Relaxed surfaces of Co2GaB2 (Immm)

Miller indices refer to the conventional cell with roughly a = 3.0 Å, b = 23.1 Å, c = 2.8 Å. A slab's termination, or an adsorbate's site, needn't be the most stable one. Unless it was free, the lattice is the bulk crystal's, which may come from another functional.

A (121) slab (24 B, 24 Co and 12 Ga atoms, net moment 0.4 μB), relaxed in r2SCAN:
60
Lattice="4.0967 0 0 -0.1157 11.5831 0 0 0 25.2999" pbc="T T F"
B 2.911 3.92 7.028
Ga 2.802 1.833 7.295
Co 0.816 3.392 7.367
B 3.877 7.607 7.44
B 1.796 5.128 7.616
Co 1.821 7.162 7.563
Co 3.821 5.608 7.751
Ga 2.679 10.979 7.813
B 2.77 8.841 8.029
Co 0.688 9.35 8.275
B 0.751 4.362 8.997
Co 2.781 3.715 9.242
Ga 0.683 2.08 9.363
B 1.715 7.98 9.371
Co 3.695 7.477 9.494
B 3.741 5.48 9.82
Co 1.687 5.938 9.768
Ga 0.639 11.303 9.843
Co 2.72 9.707 10.122
B 0.624 9.094 10.253
B 2.68 4.686 11.032
Co 0.659 4.04 11.114
Ga 2.696 2.453 11.422
B 3.648 8.312 11.438
Co 1.592 7.854 11.497
Co 3.654 6.275 11.781
Ga 2.655 0.062 11.858
B 1.594 5.822 11.857
Co 0.504 10.054 12.179
B 2.547 9.459 12.258
B 0.509 5.012 13.042
Co 2.552 4.417 13.121
Ga 0.516 2.826 13.442
B 1.461 8.649 13.442
Co 3.498 8.197 13.519
Co 1.463 6.618 13.803
Ga 0.475 0.435 13.878
B 3.504 6.16 13.862
Co 2.397 10.431 14.186
B 0.376 9.785 14.268
B 2.432 5.377 15.047
Co 0.335 4.764 15.178
Ga 2.417 3.168 15.457
Co 1.369 8.533 15.532
B 3.411 8.992 15.479
Co 3.458 6.994 15.806
Ga 2.489 0.809 15.937
B 1.34 6.492 15.929
Co 0.274 10.756 16.058
B 2.305 10.109 16.303
Co 2.368 5.121 17.025
B 0.285 5.631 17.271
Ga 0.377 3.492 17.487
Co 3.332 8.863 17.549
Co 1.235 7.309 17.737
B 1.26 9.343 17.684
B 3.276 6.864 17.86
Co 2.24 11.079 17.933
Ga 0.37 1.055 18.005
B 0.145 10.551 18.272

A (010) slab (8 B, 8 Co and 4 Ga atoms), relaxed in r2SCAN:
20
Lattice="4.0964 0 0 0.2314 4.0902 0 0 0 22.9844" pbc="T T F"
Ga 3.13 1.023 6.814
Ga 1.198 3.068 6.814
Co 1.082 1.023 8.653
Co 3.246 3.068 8.653
B 3.13 1.023 9.189
B 1.198 3.068 9.189
B 2.048 0 10.209
B 0.116 2.045 10.209
Co 0 0 10.693
Co 2.164 2.045 10.693
Co 2.048 0 12.291
Co 0.116 2.045 12.291
B 0 0 12.776
B 2.164 2.045 12.776
B 1.082 1.023 13.795
B 3.246 3.068 13.795
Co 3.13 1.023 14.332
Co 1.198 3.068 14.332
Ga 1.082 1.023 16.17
Ga 3.246 3.068 16.17

A (161) slab (24 B, 24 Co and 12 Ga atoms, net moment 2.7 μB), relaxed in r2SCAN:
60
Lattice="4.0967 0 0 -0.3471 12.9469 0 0 0 24.2313" pbc="T T F"
B 3.436 11.905 7.067
Co 0.588 0.801 7.324
Co 1.379 11.514 7.314
B 2.684 0.299 7.353
Ga 0.384 5.577 7.657
B 2.484 8.365 7.823
Ga 0.54 3.15 7.99
Co 3.41 10.104 7.992
B 1.352 9.646 8.077
Co 0.383 7.843 8.271
B 1.268 12.851 8.808
Co 2.618 1.783 8.853
Ga 2.421 6.534 9.019
Co 3.273 12.447 9.108
B 0.525 1.293 9.239
B 0.308 9.349 9.593
Ga 2.403 4.171 9.793
Co 1.238 11.062 9.839
Co 2.368 8.796 9.95
B 3.298 10.66 10.041
B 3.524 0.925 10.598
Co 0.341 2.828 10.704
Co 1.485 0.515 10.828
Ga 0.313 7.426 10.784
B 2.421 2.285 10.99
B 2.224 10.305 11.431
Co 3.186 12.067 11.641
Ga 0.23 5.186 11.687
Co 0.159 9.771 11.757
B 1.139 11.644 11.855
B 1.338 1.921 12.376
Co 2.318 3.795 12.474
Ga 2.247 8.38 12.544
Co 3.387 1.498 12.59
B 0.253 3.26 12.8
B 0.056 11.281 13.242
Co 1.339 0.104 13.404
Ga 2.164 6.139 13.447
Co 2.136 10.737 13.527
B 3.05 12.64 13.633
B 3.276 2.906 14.19
Co 0.109 4.77 14.282
Co 1.239 2.503 14.392
Ga 0.074 9.394 14.438
B 2.169 4.216 14.638
B 1.952 12.272 14.992
Co 3.301 1.119 15.123
Ga 0.057 7.031 15.213
B 1.209 0.714 15.423
Co -0.141 11.782 15.378
Co 2.094 5.723 15.96
Co 3.164 3.462 16.239
B 1.125 3.919 16.154
Ga 1.937 10.415 16.242
B -0.007 5.201 16.408
Ga 2.093 7.989 16.574
B 0.14 0.32 16.878
Co 1.098 2.052 16.917
Co 1.889 12.765 16.907
B 3.137 1.66 17.164

A (051) slab (40 B, 40 Co and 20 Ga atoms, net moment 0.5 μB), relaxed in r2SCAN:
100
Lattice="5.9548 0 0 -1.4881 13.3966 0 0 0 25.6328" pbc="T T F"
B 1.509 2.433 7.148
Co 0.15 3.885 7.307
Co 2.853 3.879 7.317
B 3.013 1.831 7.514
B -0.036 1.924 7.485
Ga 1.478 9.902 7.741
Ga 4.469 9.852 7.738
B 4.457 2.778 7.771
Co 0.01 7.928 8.035
Co 2.957 7.925 8.024
B -0.016 5.872 8.133
B 2.983 5.858 8.132
B 1.485 6.643 8.126
Ga 1.509 12.372 8.134
B 4.458 6.697 8.34
Ga 4.462 12.247 8.299
Co 1.41 0.82 8.429
Co 4.541 0.808 8.455
Co 4.469 4.772 8.922
Co 1.471 4.857 9.018
Co -0.003 2.631 9.507
Co 2.983 2.629 9.463
B 2.971 0.616 9.797
B 0.005 0.606 9.876
Ga 1.487 8.46 9.969
Ga 4.462 8.484 9.993
Co -0.049 6.467 10.295
Co 3.025 6.468 10.287
B 1.49 1.526 10.354
B 4.464 1.515 10.368
B 0.006 4.404 10.488
B 2.97 4.416 10.476
Co 0.021 12.81 10.74
Co 2.957 12.806 10.751
Ga 1.489 10.769 10.896
Ga 4.465 10.785 10.898
B 4.465 5.239 10.981
B 1.488 5.283 10.995
Co 1.497 3.311 11.443
Co 4.46 3.304 11.458
Co 0.001 1.236 11.786
Co 2.976 1.236 11.768
B 1.49 12.637 12.217
B 4.465 12.642 12.216
Ga 1.488 7.124 12.3
Ga 4.464 7.11 12.329
Co 0.008 5.054 12.572
Co 2.968 5.057 12.569
B 1.488 0.091 12.748
B 4.466 0.097 12.748
B 0 2.963 12.884
B 2.976 2.958 12.885
Co -0.008 11.397 13.061
Co 2.986 11.394 13.064
Ga 1.491 9.342 13.304
Ga 4.466 9.327 13.333
B 1.489 3.809 13.417
B 4.464 3.815 13.416
Co 1.486 1.818 13.847
Co 4.467 1.818 13.865
Co 1.494 13.147 14.175
Co 4.457 13.141 14.19
B 4.466 11.168 14.638
Ga 1.489 5.666 14.734
Ga 4.466 5.682 14.737
B 1.489 11.212 14.651
Co -0.021 3.641 14.893
Co 2.998 3.645 14.882
B -0.007 12.047 15.145
B 2.984 12.035 15.157
B -0.003 1.528 15.279
B 2.978 1.539 15.265
Co 0.048 9.984 15.338
Co 2.929 9.983 15.346
Ga 1.492 7.967 15.639
Ga 4.467 7.991 15.664
B 1.483 2.448 15.757
B 4.471 2.439 15.836
Co 1.491 0.423 16.126
Co 4.459 0.425 16.17
Co 4.484 11.595 16.615
Co 1.485 11.679 16.711
Co 0.077 2.234 17.204
Co 2.901 2.246 17.178
Ga 1.492 4.204 17.334
B 1.497 9.754 17.293
Ga 4.445 4.079 17.499
B 4.47 9.809 17.506
B 0.016 10.579 17.5
B 2.972 10.593 17.501
Co -0.01 8.523 17.598
Co 2.998 8.526 17.609
B 2.986 0.277 17.862
Ga 4.477 6.55 17.891
Ga 1.486 6.599 17.895
B 1.523 1.131 18.147
B 4.43 1.223 18.119
Co -0.15 12.566 18.326
Co 3.101 12.572 18.316
B -0.021 0.621 18.485

A (141) slab (24 B, 24 Co and 12 Ga atoms, net moment 0.4 μB), relaxed in r2SCAN with the first 23 atoms held:
60
Lattice="4.0964 0 0 -1.8168 12.1127 0 0 0 25.449" pbc="T T F"
Ga -1.313 10.152 10.739
B 1.585 1.404 10.86
Co 3.634 1.853 11.021
B 0.619 5.073 11.09
Co 2.667 5.645 11.295
Co 0.735 11.675 11.285
B 0.503 0.134 11.491
Co 1.585 3.354 11.559
B -0.463 3.803 11.72
Ga 0.619 7.168 11.841
Ga 0.619 9.461 12.664
B 3.518 0.714 12.785
Co 1.47 1.163 12.946
B 2.552 4.382 13.015
Co 0.503 4.954 13.22
Co -1.429 10.984 13.21
B 0.619 11.556 13.415
Co 3.518 2.663 13.484
B 1.47 3.112 13.645
Ga 2.552 6.477 13.766
Ga 2.552 8.771 14.589
B 1.354 0.023 14.71
Co 3.402 0.472 14.871
B 1.821 2.747 7.064
Co -0.25 3.174 7.243
B 0.868 6.456 7.276
Co 2.72 0.958 7.619
B 0.719 1.469 7.561
Co 1.77 4.679 7.719
B -0.253 5.17 7.672
Co 2.871 6.925 7.688
Ga 0.751 8.473 7.876
Ga 0.882 10.802 8.727
B 3.757 2.097 8.923
B 2.79 5.711 9.146
Co 1.672 2.543 9.157
Co 0.664 0.253 9.311
Co 0.738 6.308 9.479
B 2.676 0.783 9.577
Co -0.366 4.038 9.634
B 1.688 4.463 9.772
Ga 2.74 7.904 9.869
B 0.383 3.663 14.933
Co 0.486 10.298 15.108
Co 2.393 4.269 15.183
Co 1.396 1.951 15.396
B -1.566 10.916 15.377
B 3.386 2.405 15.606
Ga 0.366 5.797 15.769
Ga 0.44 8.205 16.43
B 1.502 11.441 16.836
Co -0.556 11.908 16.831
Co 0.324 3.575 16.935
Co 2.472 9.623 16.923
B 2.329 2.997 17.039
Co 3.29 1.29 17.286
B 0.369 10.216 17.278
B 1.225 1.7 17.451
Ga 2.421 4.996 17.711
Ga 2.471 7.45 17.869

A (141) slab (24 B, 24 Co and 12 Ga atoms), relaxed in r2SCAN:
60
Lattice="4.0964 0 0 -1.8168 12.1127 0 0 0 24.747" pbc="T T F"
Ga 0.846 0.852 6.775
B 2.062 4.171 7.167
Co -0.046 4.568 7.338
B 1.089 7.826 7.39
Co 2.945 2.287 7.703
B 0.96 2.916 7.673
Co 1.992 6.063 7.844
B -0.032 6.552 7.793
Co -1.008 8.304 7.803
Ga 0.973 9.837 7.969
Ga 2.912 0.054 8.783
B -0.108 3.482 9.028
Co 1.914 3.92 9.258
B 3.023 7.091 9.269
Co 0.906 1.639 9.435
Co 0.959 7.682 9.614
B 2.918 2.177 9.694
Co -0.123 5.407 9.752
B 1.931 5.838 9.894
Ga -1.119 9.281 9.996
Ga -1.109 11.556 10.813
B 1.838 2.773 10.987
Co -0.215 3.217 11.137
B 0.871 6.423 11.218
Co 2.784 0.939 11.43
Co 2.95 7.047 11.396
B 0.729 1.505 11.602
Co 1.842 4.733 11.694
B -0.219 5.167 11.836
Ga 0.902 8.554 11.977
Ga 0.799 10.837 12.77
B 3.737 2.111 12.911
Co 1.676 2.545 13.053
B 2.788 5.773 13.146
Co 0.734 6.34 13.317
Co 0.568 0.232 13.351
B 2.647 0.856 13.53
Co -0.364 4.061 13.611
B 1.68 4.505 13.76
Ga 2.81 7.835 13.934
Ga -1.276 10.11 14.753
B 1.587 1.441 14.853
Co 3.64 1.871 14.995
B 0.6 5.102 15.054
Co 0.743 11.709 15.134
Co 2.612 5.639 15.312
B 0.495 0.187 15.478
Co 1.603 3.358 15.489
B -0.471 3.796 15.72
Ga 0.606 7.225 15.965
Ga 0.729 9.554 16.779
Co 1.526 1.216 16.903
Co -1.387 11.087 16.944
B 3.55 0.727 16.954
Co 0.573 4.992 17.045
B 2.558 4.362 17.074
Co 3.564 2.711 17.409
B 0.612 11.565 17.358
B 1.456 3.108 17.58
Ga 2.671 6.427 17.972

A (181) slab (32 B, 32 Co and 16 Ga atoms), relaxed in r2SCAN:
80
Lattice="4.0964 0 0 -1.5854 14.0323 0 0 0 27.3294" pbc="T T F"
B 3.8 0.035 7.161
Co -0.984 12.206 7.208
B 1.11 12.71 7.277
Co 1.738 0.393 7.462
Ga -1.075 9.723 7.562
Co 3.773 1.707 8.32
B 2.851 3.452 8.359
B 1.714 2.151 8.452
Ga 0.765 6.248 8.557
Co 1.065 11.063 8.6
B 0.045 12.917 8.776
Co 0.748 3.918 8.864
B -1.032 11.478 9.046
Ga 0.809 8.625 9.078
Co 2.054 13.285 9.126
Ga 2.789 5.132 9.754
Co 1.606 0.535 10.017
B 0.674 2.269 9.995
B 3.664 0.907 10.275
Co 2.734 2.772 10.415
Co 2.853 9.797 10.356
B 1.951 11.687 10.44
B 0.842 10.277 10.643
Co -0.087 12.065 10.719
Ga 2.779 7.317 10.934
Ga 0.673 4.032 11.414
B 2.578 1.09 11.692
Co 1.955 13.349 11.689
Co 0.761 8.594 11.93
B -0.099 13.745 11.948
Co 0.516 1.585 12.065
B -0.232 10.482 12.075
B 2.785 9.086 12.319
Co 1.804 10.869 12.37
Ga 0.587 6.111 12.646
Ga 2.59 2.874 13.014
Co -0.232 12.156 13.325
B -1.183 13.938 13.367
Co 2.656 7.398 13.606
B 1.819 12.546 13.604
Co 2.448 0.398 13.722
B 1.698 9.282 13.724
B 0.605 7.89 13.961
Co -0.347 9.672 14.003
Ga 2.513 4.921 14.314
Ga 0.42 1.685 14.682
Co 1.714 10.959 14.958
B 0.733 12.742 15.008
Co 0.491 6.211 15.263
B -0.347 11.346 15.253
B -0.479 8.083 15.38
Co -1.339 13.234 15.398
B 2.525 6.706 15.636
Co 1.563 8.479 15.639
Ga 0.334 3.764 15.914
Ga 2.324 0.479 16.394
Co -0.491 9.763 16.609
B 2.676 11.551 16.685
Co 2.369 5.024 16.913
B 1.567 10.142 16.888
Co 0.664 12.031 16.972
B 1.439 6.889 17.053
B 0.332 5.527 17.333
Co -0.599 7.261 17.311
Ga 2.314 2.664 17.574
Co 1.464 8.543 18.202
Ga -1.388 13.203 18.25
B 0.454 10.35 18.282
Co 0.259 3.878 18.463
B -0.623 8.912 18.552
Co 2.453 10.765 18.728
Ga 0.242 1.547 18.771
B 3.389 5.645 18.876
B 2.252 4.344 18.969
Co 1.33 6.089 19.008
Ga 0.496 12.105 19.766
Co -0.732 7.402 19.866
B 2.408 9.118 20.051
Co 0.405 9.622 20.12
B 1.303 7.76 20.167

A (101) slab (24 B, 24 Co and 12 Ga atoms), relaxed in r2SCAN with the first 20 atoms held:
60
Lattice="4.0964 0 0 -2.0482 11.4012 0 0 0 25.2681" pbc="T T F"
Ga 2.899 1.218 11.1
Co 0.851 2.836 11.1
B 2.899 3.444 11.1
B 0.851 7.958 11.1
Co -1.198 8.565 11.1
Ga 0.851 10.183 11.1
B 1.817 4.427 12.123
Co -0.231 4.904 12.123
Co 1.817 6.498 12.123
B -0.231 6.975 12.123
Ga 0.735 1.218 13.145
Co 2.783 2.836 13.145
B 0.735 3.444 13.145
B -1.313 7.958 13.145
Co 0.735 8.565 13.145
Ga -1.313 10.183 13.145
B -0.347 4.427 14.168
Co 1.701 4.904 14.168
Co -0.347 6.498 14.168
B 1.701 6.975 14.168
Ga 2.995 1.254 6.929
Ga 0.947 10.147 6.931
B 3.102 3.36 7.036
B 1.053 8.041 7.037
Co 1.011 2.802 7.277
Co -1.038 8.599 7.278
B 1.993 4.466 7.814
B -0.055 6.935 7.813
Co -0.093 4.897 8.036
Co 1.955 6.504 8.036
Ga 0.892 1.192 9.039
Ga -1.156 10.209 9.039
B 0.954 3.48 9.053
B -1.094 7.92 9.053
Co 2.983 2.805 9.178
Co 0.935 8.596 9.178
B -0.139 4.46 10.052
Co 1.908 4.91 10.059
Co -0.14 6.491 10.059
B 1.909 6.941 10.052
Ga 2.676 1.21 15.224
Co 0.601 2.823 15.217
B 2.681 3.47 15.192
B 0.632 7.931 15.192
Co -1.448 8.577 15.217
Ga 0.628 10.19 15.225
Co -0.356 4.919 16.18
Co 1.692 6.482 16.18
B 1.611 4.428 16.263
B -0.437 6.972 16.263
Co 2.64 2.892 17.097
Co 0.592 8.508 17.098
Ga 0.643 1.239 17.281
Ga -1.405 10.162 17.282
B 0.547 3.387 17.412
B 2.595 8.013 17.412
B -0.557 4.475 18.228
Co 1.505 4.934 18.222
Co -0.543 6.466 18.222
B 1.491 6.925 18.228

A (1 14 1) slab (40 B, 40 Co and 20 Ga atoms, net moment 0.6 μB), relaxed in r2SCAN:
100
Lattice="4.0967 0 0 -0.8098 18.3 0 0 0 31.2242" pbc="T T F"
Ga 2.273 16.972 6.995
Ga 0.972 0.268 8.18
Co 0.261 15.937 8.45
B 2.36 15.396 8.675
B 3.453 14.061 8.937
Co 1.357 13.803 9.305
Ga 2.962 1.791 9.371
Co 2.312 17.356 9.647
B 0.245 17.045 10.077
B 1.313 15.576 10.187
Co 3.387 12.775 10.509
Ga 0.728 3.398 10.59
Co 3.34 15.326 10.622
B 1.366 12.329 10.711
Co 0.923 0.637 10.888
B 2.487 11.027 11.025
B 2.965 0.323 11.31
B 3.251 17.184 11.512
Co 0.384 10.828 11.617
Co 1.297 14.288 11.802
Ga 2.685 4.967 11.854
Co 1.208 16.872 11.863
Co 2.795 2.259 12.143
B 3.345 14.014 12.163
B 0.335 12.616 12.261
B 0.756 1.874 12.54
Ga 2.357 9.579 12.533
B 1.863 0.456 12.739
Co 2.374 12.282 12.859
Co 3.902 0.163 13.122
Ga 0.465 6.436 13.056
Co 3.239 15.882 13.147
Co 0.667 3.757 13.35
B 1.181 15.579 13.476
B 2.274 14.191 13.603
B 2.685 3.504 13.796
B 3.772 2.045 13.987
Ga 0.287 11.103 13.992
Co 0.262 13.758 14.06
Co 1.732 1.734 14.365
Ga 2.441 8.017 14.435
Co 1.072 17.463 14.375
Co 2.451 5.459 14.648
B 3.104 17.166 14.756
B 0.09 15.731 14.904
B 0.438 5.042 15.022
B 1.563 3.634 15.22
Ga 2.298 12.766 15.336
Co 2.085 15.401 15.439
Co 3.784 0.749 15.632
Co 3.6 3.345 15.592
Co 0.392 6.993 15.785
Ga 0.179 9.628 15.888
B 1.724 0.459 16.004
B 2.039 17.352 16.202
B 2.387 6.663 16.32
B 3.47 5.228 16.468
Co 0.026 16.935 16.576
Co 1.405 4.93 16.849
Ga 0.036 14.376 16.789
Co 1.555 2.359 16.859
B 3.611 2.049 17.237
Co 2.215 8.635 17.164
Ga 2.19 11.291 17.232
B 0.602 0.59 17.428
B 0.203 8.203 17.621
B 1.296 6.814 17.748
Co 2.62 0.337 17.875
Co 3.482 3.931 18.102
Co 3.335 6.512 18.077
Ga 2.012 15.958 18.168
Co 0.103 10.111 18.365
B 1.424 3.638 18.485
B 2.531 2.219 18.684
Ga 0.12 12.815 18.691
B 2.143 9.778 18.964
Co 0.492 1.834 19.081
B 3.229 8.38 19.062
Co 1.269 5.521 19.361
Co 1.18 8.105 19.423
Ga -0.208 17.427 19.37
Co 2.093 11.565 19.607
B 3.322 5.21 19.712
B 0.322 3.771 19.914
B -0.01 11.366 20.199
Co 2.364 3.457 20.336
B 1.111 10.064 20.513
Ga 2.559 0.695 20.634
Co 3.234 7.068 20.602
Co 3.187 9.618 20.715
B 1.164 6.818 21.037
B 2.232 5.349 21.148
Co 0.165 5.038 21.577
Ga 0.325 2.302 21.853
Co 1.121 8.59 21.919
B 3.12 8.332 22.287
B 0.117 6.998 22.549
Co 2.216 6.456 22.774
Ga 2.315 3.826 23.045
Ga 0.204 5.422 24.229

A (181) slab (32 B, 32 Co and 16 Ga atoms), relaxed in r2SCAN:
80
Lattice="4.0964 0 0 -1.5854 14.0323 0 0 0 29.2158" pbc="T T F"
Ga 0.89 0.215 6.989
Co 2.995 1.59 8.134
B 2.093 3.531 8.096
B 0.997 2.183 8.217
Co -0.01 3.878 8.385
Ga 1.321 13.049 8.609
Co 2.026 5.198 9.258
B 0.005 5.681 9.34
B 1.125 7.021 9.297
Co 0.956 0.576 9.652
B -0.051 2.4 9.715
Co 3.123 7.368 9.818
B 2.973 0.938 10.007
Co 1.987 2.769 10.058
Ga -0.865 12 10.123
Ga 1.009 8.814 10.38
Co -0.073 4.068 10.924
B 3.064 5.811 10.906
B 1.974 4.441 11.181
Co 1.158 13.353 11.336
B 1.859 1.205 11.413
Co 1.002 6.292 11.395
B -0.855 13.825 11.605
Co 3.91 1.59 11.682
Ga 1.084 10.821 11.809
Ga 3.009 7.734 12.183
Co 1.867 2.894 12.625
B 0.902 4.648 12.613
B -0.199 3.275 12.875
Co 2.983 5.203 12.947
Co -0.938 12.139 12.875
B 3.747 0.009 13.03
Co 1.679 0.403 13.326
B 1.083 12.622 13.261
Ga 2.991 9.657 13.644
Ga 0.921 6.497 13.899
Co 3.746 1.704 14.278
B 2.804 3.493 14.297
B 1.697 2.101 14.545
Co 0.729 3.981 14.627
Co 0.972 10.968 14.588
B 0.003 12.849 14.67
B -1.103 11.456 14.918
Co 2.051 13.245 14.937
Ga 0.78 8.452 15.317
Ga 2.807 5.292 15.572
Co 1.607 0.514 15.889
B 0.618 2.327 15.954
B 3.635 0.909 16.185
Co 2.639 2.81 16.34
Co 2.814 9.747 16.269
B 1.899 11.675 16.341
B 0.799 10.301 16.603
Co -0.166 12.056 16.59
Ga 2.788 7.215 17.033
Ga 0.618 4.129 17.406
Co 1.888 13.359 17.534
B 2.555 1.124 17.61
Co 0.699 8.657 17.821
B -0.158 13.744 17.802
Co 0.542 1.596 17.88
B -0.273 10.508 18.034
B 2.733 9.138 18.31
Co 1.774 10.881 18.291
Ga 0.692 6.135 18.837
Ga 2.565 2.951 19.093
Co -0.286 12.181 19.157
B -1.272 14.01 19.209
Co 2.674 7.581 19.398
B 1.752 12.549 19.5
Co 2.33 0.341 19.563
B 0.575 7.929 19.918
B 1.695 9.269 19.876
Co -0.325 9.752 19.958
Ga 0.381 1.901 20.606
Co 1.71 11.071 20.831
B 0.704 12.767 20.999
B -0.392 11.418 21.119
Co -1.294 13.359 21.081
Ga 2.396 0.703 22.226

A (1 10 1) slab (32 B, 32 Co and 16 Ga atoms, net moment 3 μB), relaxed in r2SCAN:
80
Lattice="4.0967 0 0 -0.5785 15.3143 0 0 0 29.1394" pbc="T T F"
Ga 2.525 13.877 6.995
Co 0.512 12.655 8.271
B -0.396 10.719 8.446
B 2.605 12.076 8.413
Ga 0.387 15.277 8.458
Co 1.6 10.406 8.772
Co 2.558 13.858 9.682
Ga 2.914 1.317 9.809
Co 3.634 9.191 9.783
B 1.611 8.723 9.92
B 1.552 12.019 9.932
B 2.731 7.385 10.019
B 0.479 13.486 10.064
Co 3.575 11.692 10.305
Co 0.63 7.094 10.57
Co 0.285 15.236 11.199
Ga 0.763 2.563 11.291
Ga 2.613 5.718 11.289
Co 1.528 10.498 11.32
B 0.57 8.763 11.49
B 3.465 13.379 11.497
B 2.35 14.829 11.519
B 3.575 10.154 11.617
Co 1.424 13.037 11.798
Co 2.606 8.34 12.022
Co 2.801 1.268 12.609
Ga 2.611 3.863 12.921
Co 3.472 11.839 12.882
B 0.734 0.877 13.025
Ga 0.523 6.997 12.962
B 1.257 14.742 12.973
B 2.505 10.097 13.069
B 1.407 11.488 13.177
Co 3.297 14.383 13.297
Co 0.481 9.59 13.457
Co 0.592 2.679 14.137
B 3.737 0.816 14.444
Co 1.257 13.198 14.376
B 2.626 2.242 14.516
Ga 0.408 5.233 14.587
Ga 2.532 8.42 14.552
B 0.313 11.411 14.623
B 3.299 12.837 14.696
Co 1.683 0.455 14.764
Co 2.348 10.974 15.003
Co 2.459 4.063 15.683
Co 3.161 14.584 15.842
B 1.533 2.165 15.962
B 0.435 3.556 16.07
B 2.206 12.775 16.114
Ga 2.417 6.656 16.178
Ga 0.329 9.79 16.218
B 1.105 14.226 16.166
Co 3.564 1.814 16.257
Co 0.139 12.385 16.53
Co 0.334 5.313 17.118
Co 1.516 0.616 17.342
B 3.461 3.499 17.522
B 3.571 0.274 17.643
B 2.37 4.89 17.649
B 0.012 14.139 17.62
Co 1.412 3.155 17.819
Ga 2.177 11.09 17.848
Ga 0.327 7.935 17.851
Co 2.077 13.732 17.941
Co 2.309 6.559 18.569
Co 3.462 1.96 18.835
B 2.461 0.167 19.076
B 0.209 6.268 19.12
B 1.388 1.634 19.208
B 1.329 4.929 19.219
Ga 0.026 12.335 19.331
Co 3.403 4.461 19.356
Co -0.197 15.11 19.458
Co 1.34 3.247 20.368
B 0.335 1.577 20.727
B 3.336 2.934 20.694
Ga 1.974 13.69 20.682
Co 2.428 0.998 20.869
Ga -0.164 15.09 22.144
